Relaxed surfaces of CuAl11Ti4 (I4/mmm)

Miller indices refer to the conventional cell with roughly a = 7.9 Å, c = 7.9 Å. A slab's termination, or an adsorbate's site, needn't be the most stable one. Unless it was free, the lattice is the bulk crystal's, which may come from another functional.

A (111) slab (44 Al, 4 Cu and 16 Ti atoms), relaxed in RPBE:
64
Lattice="11.2435 0 0 5.5377 9.7852 0 0 0 21.7127" pbc="T T F"
Al 2.849 0.051 7.228
Al 5.736 0.064 7.214
Al 8.598 0.076 7.213
Al 1.447 2.455 7.228
Al 2.881 4.961 7.214
Al 8.493 4.953 7.185
Al 11.314 4.957 7.202
Al 4.301 7.445 7.213
Al 9.887 7.405 7.202
Al 7.081 2.498 7.252
Al 5.662 4.932 7.252
Cu 0.085 0.05 7.46
Ti 4.284 2.498 7.485
Ti 12.688 7.399 7.544
Ti 9.886 2.573 7.56
Ti 7.108 7.336 7.56
Al 9.963 0.871 9.641
Al 5.665 8.242 9.641
Al 4.366 0.9 9.651
Cu 5.696 3.321 9.657
Al 8.412 3.33 9.679
Al 2.933 3.356 9.651
Al 11.352 3.35 9.678
Al 7.041 5.681 9.679
Ti 9.86 5.749 9.716
Al 12.682 5.766 9.717
Al 8.507 8.23 9.678
Al 11.264 8.198 9.717
Al 14.114 8.23 9.66
Ti 7.162 0.834 9.786
Ti 1.541 0.898 9.809
Ti 4.253 5.822 9.786
Ti 12.78 4.11 11.926
Ti 15.492 9.034 11.904
Ti 9.872 9.098 11.926
Al 5.769 1.734 11.996
Al 8.526 1.703 12.035
Al 4.351 4.166 11.996
Ti 7.174 4.183 11.996
Al 9.992 4.251 12.033
Al 5.681 6.582 12.035
Al 8.621 6.602 12.033
Al 2.919 1.702 12.053
Al 11.369 1.69 12.072
Cu 11.338 6.611 12.055
Al 14.1 6.576 12.061
Al 12.668 9.033 12.061
Al 7.07 9.062 12.072
Ti 4.345 2.534 14.169
Ti 9.925 2.596 14.152
Ti 7.148 7.359 14.152
Ti 12.75 7.434 14.228
Cu 0.167 0.097 14.253
Al 2.898 0.071 14.5
Al 5.759 0.083 14.498
Al 8.646 0.096 14.485
Al 1.489 2.487 14.5
Al 7.147 2.527 14.51
Al 2.908 4.972 14.498
Al 5.719 4.975 14.51
Al 8.54 4.98 14.527
Al 11.371 5 14.461
Al 9.952 7.434 14.461
Al 4.343 7.477 14.485

A (111) slab with H added as an adsorbate (44 Al, 4 Cu, 1 H and 16 Ti atoms), relaxed in RPBE with the first 32 atoms held:
65
Lattice="11.2435 0 0 5.5377 9.7852 0 0 0 21.7127" pbc="T T F"
Al 8.493 4.953 5.935
Al 2.849 0.051 5.978
Al 5.736 0.064 5.964
Al 8.598 0.076 5.963
Al 1.447 2.455 5.978
Al 7.081 2.498 6.002
Al 5.662 4.932 6.002
Al 2.881 4.961 5.964
Al 11.314 4.957 5.952
Al 4.301 7.445 5.963
Al 9.887 7.405 5.952
Cu 0.085 0.05 6.21
Ti 4.284 2.498 6.235
Ti 9.886 2.573 6.31
Ti 7.108 7.336 6.31
Ti 12.688 7.399 6.294
Al 4.366 0.9 8.401
Al 9.963 0.871 8.391
Cu 5.696 3.321 8.407
Al 8.412 3.33 8.429
Al 2.933 3.356 8.401
Al 11.352 3.35 8.428
Al 7.041 5.681 8.429
Al 5.665 8.242 8.391
Al 8.507 8.23 8.428
Al 14.114 8.23 8.41
Ti 7.162 0.834 8.536
Ti 9.86 5.749 8.466
Ti 4.253 5.822 8.536
Al 12.682 5.766 8.467
Al 11.264 8.198 8.467
Ti 1.541 0.898 8.559
Al 5.773 1.733 10.741
Ti 12.776 4.101 10.682
Al 4.353 4.166 10.744
Ti 7.177 4.177 10.744
Ti 15.487 9.03 10.651
Ti 9.875 9.097 10.675
Al 2.926 1.703 10.799
Al 8.534 1.699 10.784
Al 11.373 1.686 10.817
Al 9.991 4.255 10.785
Al 5.684 6.583 10.799
Al 8.607 6.608 10.784
Cu 11.329 6.608 10.806
Al 14.085 6.57 10.793
Al 12.669 9.029 10.811
Al 7.075 9.066 10.83
Ti 4.355 2.533 12.912
Ti 9.939 2.588 12.905
Ti 7.132 7.378 12.944
Cu 0.196 0.136 13.041
Ti 12.767 7.43 12.981
Al 2.946 0.083 13.245
Al 8.654 0.099 13.231
Al 11.377 4.998 13.214
Al 4.313 7.444 13.199
Al 9.958 7.433 13.202
Al 5.777 0.086 13.251
Al 1.507 2.489 13.256
Al 7.156 2.527 13.262
Al 2.916 4.954 13.262
Al 5.731 4.955 13.255
Al 8.549 4.971 13.278
H 5.798 8.359 13.942

A (111) slab with H added as an adsorbate (44 Al, 4 Cu, 1 H and 16 Ti atoms), relaxed in RPBE with the first 32 atoms held:
65
Lattice="11.2435 0 0 5.5377 9.7852 0 0 0 21.7127" pbc="T T F"
Al 8.493 4.953 5.935
Al 2.849 0.051 5.978
Al 5.736 0.064 5.964
Al 8.598 0.076 5.963
Al 1.447 2.455 5.978
Al 7.081 2.498 6.002
Al 5.662 4.932 6.002
Al 2.881 4.961 5.964
Al 11.314 4.957 5.952
Al 4.301 7.445 5.963
Al 9.887 7.405 5.952
Cu 0.085 0.05 6.21
Ti 4.284 2.498 6.235
Ti 9.886 2.573 6.31
Ti 7.108 7.336 6.31
Ti 12.688 7.399 6.294
Al 4.366 0.9 8.401
Al 9.963 0.871 8.391
Cu 5.696 3.321 8.407
Al 8.412 3.33 8.429
Al 2.933 3.356 8.401
Al 11.352 3.35 8.428
Al 7.041 5.681 8.429
Al 5.665 8.242 8.391
Al 8.507 8.23 8.428
Al 14.114 8.23 8.41
Ti 7.162 0.834 8.536
Ti 9.86 5.749 8.466
Ti 4.253 5.822 8.536
Al 12.682 5.766 8.467
Al 11.264 8.198 8.467
Ti 1.541 0.898 8.559
Al 5.766 1.73 10.75
Ti 12.778 4.109 10.681
Al 4.352 4.168 10.744
Ti 7.174 4.175 10.749
Ti 15.499 9.029 10.663
Ti 9.854 9.098 10.7
Al 2.917 1.714 10.796
Al 8.533 1.697 10.787
Al 11.375 1.689 10.822
Al 9.99 4.251 10.779
Al 5.689 6.584 10.789
Al 8.616 6.6 10.776
Cu 11.33 6.611 10.801
Al 14.099 6.574 10.806
Al 12.667 9.03 10.809
Al 7.069 9.066 10.785
Ti 4.346 2.535 12.928
Ti 9.936 2.596 12.905
Ti 7.165 7.407 12.909
Cu 0.109 0.106 13.042
Ti 12.754 7.437 12.974
Al 2.978 0.096 13.235
Al 11.375 5.002 13.211
Al 9.976 7.43 13.195
Al 4.322 7.465 13.219
Al 5.795 0.085 13.278
Al 8.652 0.098 13.252
Al 1.496 2.509 13.25
Al 7.157 2.541 13.27
Al 2.913 4.974 13.256
Al 5.729 4.989 13.258
Al 8.553 4.982 13.278
H 6.941 9.051 13.927

A (111) slab with H added as an adsorbate (44 Al, 4 Cu, 1 H and 16 Ti atoms), relaxed in RPBE with the first 32 atoms held:
65
Lattice="11.2435 0 0 5.5377 9.7852 0 0 0 21.7127" pbc="T T F"
Al 8.493 4.953 5.935
Al 2.849 0.051 5.978
Al 5.736 0.064 5.964
Al 8.598 0.076 5.963
Al 1.447 2.455 5.978
Al 7.081 2.498 6.002
Al 5.662 4.932 6.002
Al 2.881 4.961 5.964
Al 11.314 4.957 5.952
Al 4.301 7.445 5.963
Al 9.887 7.405 5.952
Cu 0.085 0.05 6.21
Ti 4.284 2.498 6.235
Ti 9.886 2.573 6.31
Ti 7.108 7.336 6.31
Ti 12.688 7.399 6.294
Al 4.366 0.9 8.401
Al 9.963 0.871 8.391
Cu 5.696 3.321 8.407
Al 8.412 3.33 8.429
Al 2.933 3.356 8.401
Al 11.352 3.35 8.428
Al 7.041 5.681 8.429
Al 5.665 8.242 8.391
Al 8.507 8.23 8.428
Al 14.114 8.23 8.41
Ti 7.162 0.834 8.536
Ti 9.86 5.749 8.466
Ti 4.253 5.822 8.536
Al 12.682 5.766 8.467
Al 11.264 8.198 8.467
Ti 1.541 0.898 8.559
Al 5.766 1.731 10.746
Ti 12.781 4.114 10.68
Al 4.354 4.17 10.745
Ti 7.17 4.177 10.748
Ti 15.487 9.035 10.652
Ti 9.859 9.096 10.699
Al 2.922 1.722 10.777
Al 8.523 1.699 10.784
Al 11.369 1.695 10.818
Al 9.989 4.249 10.782
Al 5.695 6.59 10.79
Al 8.611 6.596 10.773
Cu 11.352 6.597 10.776
Al 14.106 6.576 10.809
Al 12.664 9.026 10.809
Al 7.064 9.064 10.83
Ti 4.337 2.531 12.921
Ti 9.926 2.592 12.898
Ti 7.19 7.371 12.93
Cu 0.137 0.12 13.001
Ti 12.758 7.425 12.979
Al 10.013 7.386 13.115
Al 2.874 0.136 13.183
Al 5.754 0.075 13.242
Al 8.645 0.099 13.239
Al 11.381 4.98 13.222
Al 4.363 7.489 13.234
Al 1.476 2.507 13.255
Al 7.149 2.518 13.263
Al 2.921 4.977 13.259
Al 5.73 4.978 13.259
Al 8.541 4.954 13.278
H 8.483 8.262 14.043
